Relaxed surfaces of AgAsCs2Te4 (Fddd)

Miller indices refer to the conventional cell with roughly a = 6.8 Å, b = 14.8 Å, c = 25.7 Å. A slab's termination, or an adsorbate's site, needn't be the most stable one. Unless it was free, the lattice is the bulk crystal's, which may come from another functional.

A (133) slab (6 Ag, 6 As, 12 Cs and 24 Te atoms), relaxed in r2SCAN+rVV10 with the first 16 atoms held:
48
Lattice="12.5962 0 0 -3.8377 13.9779 0 0 0 26.0516" pbc="T T F"
As 3.691 6.5 11.707
Te 1.615 8.028 12.083
Cs 9.989 7.984 12.383
Te 5.766 7.786 12.614
Ag 0.312 13.089 12.586
Te 10.99 4.33 12.74
Cs 7.069 4.215 12.789
Te 3.148 4.254 12.908
Te 1.773 0.556 13.143
Te 6.527 0.479 13.311
Cs 10.448 0.595 13.263
Te 7.913 11.001 13.438
Ag 0.771 5.699 13.465
Cs 3.691 10.803 13.668
Te -0.532 10.759 13.969
As -2.608 12.287 14.345
As 8.798 8.408 8.252
Te 6.491 10.341 8.605
Cs 2.744 9.667 8.742
Te 7.007 1.972 9.014
Te -1.698 9.587 9.082
Cs -0.049 6.149 9.211
Te 4.154 6.081 9.245
Te 8.646 6.035 9.269
Cs 3.303 2.294 9.75
Ag 9.453 2.579 9.725
Te 0.759 12.665 9.789
Ag 6.76 7.973 10.005
Cs 9.06 12.749 10.036
Te 5.161 12.132 10.387
As 2.961 13.822 10.449
Te -0.655 2.768 10.523
Te 5.576 2.042 15.528
As 10.718 4.965 15.602
Te 8.518 6.655 15.665
Cs 4.619 6.038 16.015
Ag 6.92 10.815 16.047
Ag 8.064 2.231 16.326
Cs 1.618 2.515 16.302
Te 0.324 6.122 16.263
Cs 1.132 12.638 16.841
Te -3.072 12.707 16.806
Te 5.033 12.752 16.783
Te 10.509 2.837 17.037
Te 2.781 9.2 16.97
Cs -1.661 9.12 17.309
Te 7.188 8.446 17.447
As 4.881 10.379 17.8

A (131) slab (6 Ag, 6 As, 12 Cs and 24 Te atoms), relaxed in r2SCAN+rVV10 with the first 16 atoms held:
48
Lattice="12.5962 0 0 2.9195 12.8648 0 0 0 26.8884" pbc="T T F"
Ag 7.987 9.286 12.011
Te 5.61 10.828 12.152
Te 10.365 10.8 12.335
Cs 14.286 10.898 12.256
Te 9.29 4.28 12.91
As 11.366 2.708 12.967
Cs 5.068 4.321 13.212
Te 2.992 7.511 13.401
Te 13.442 4.193 13.487
Cs 11.366 7.383 13.677
As 5.068 8.995 13.922
Te 7.144 7.423 13.978
Cs 2.148 0.805 14.632
Te 6.069 0.903 14.554
Te 10.824 0.876 14.736
Ag 8.447 2.418 14.877
Te 11.379 11.279 8.211
Cs 7.571 11.419 8.68
Te 3.644 11.965 8.746
Ag 14.001 10.503 8.769
As 4.773 3.728 9.191
Cs 11.307 4.768 9.539
Te 8.85 7.864 9.749
Cs 4.816 8.104 9.827
Te 7.013 4.871 9.907
Te 2.732 5.139 10.016
Te 13.055 8.129 10.013
As 10.864 9.546 10.061
Te 12.426 1.084 10.507
Te 4.427 1.652 10.771
Cs 8.322 1.29 10.851
Ag 1.878 2.774 11.242
Ag 14.556 8.929 15.647
Cs 8.112 10.413 16.037
Te 12.007 10.051 16.117
Te 4.008 10.619 16.381
As 5.57 2.158 16.828
Te 3.379 3.575 16.875
Te 13.702 6.564 16.872
Te 9.421 6.833 16.981
Cs 11.618 3.599 17.062
Te 7.584 3.84 17.139
Cs 5.127 6.936 17.35
As 11.661 7.976 17.697
Ag 2.433 1.201 18.119
Te 3.113 12.604 18.143
Cs 8.863 0.285 18.208
Te 5.055 0.425 18.677
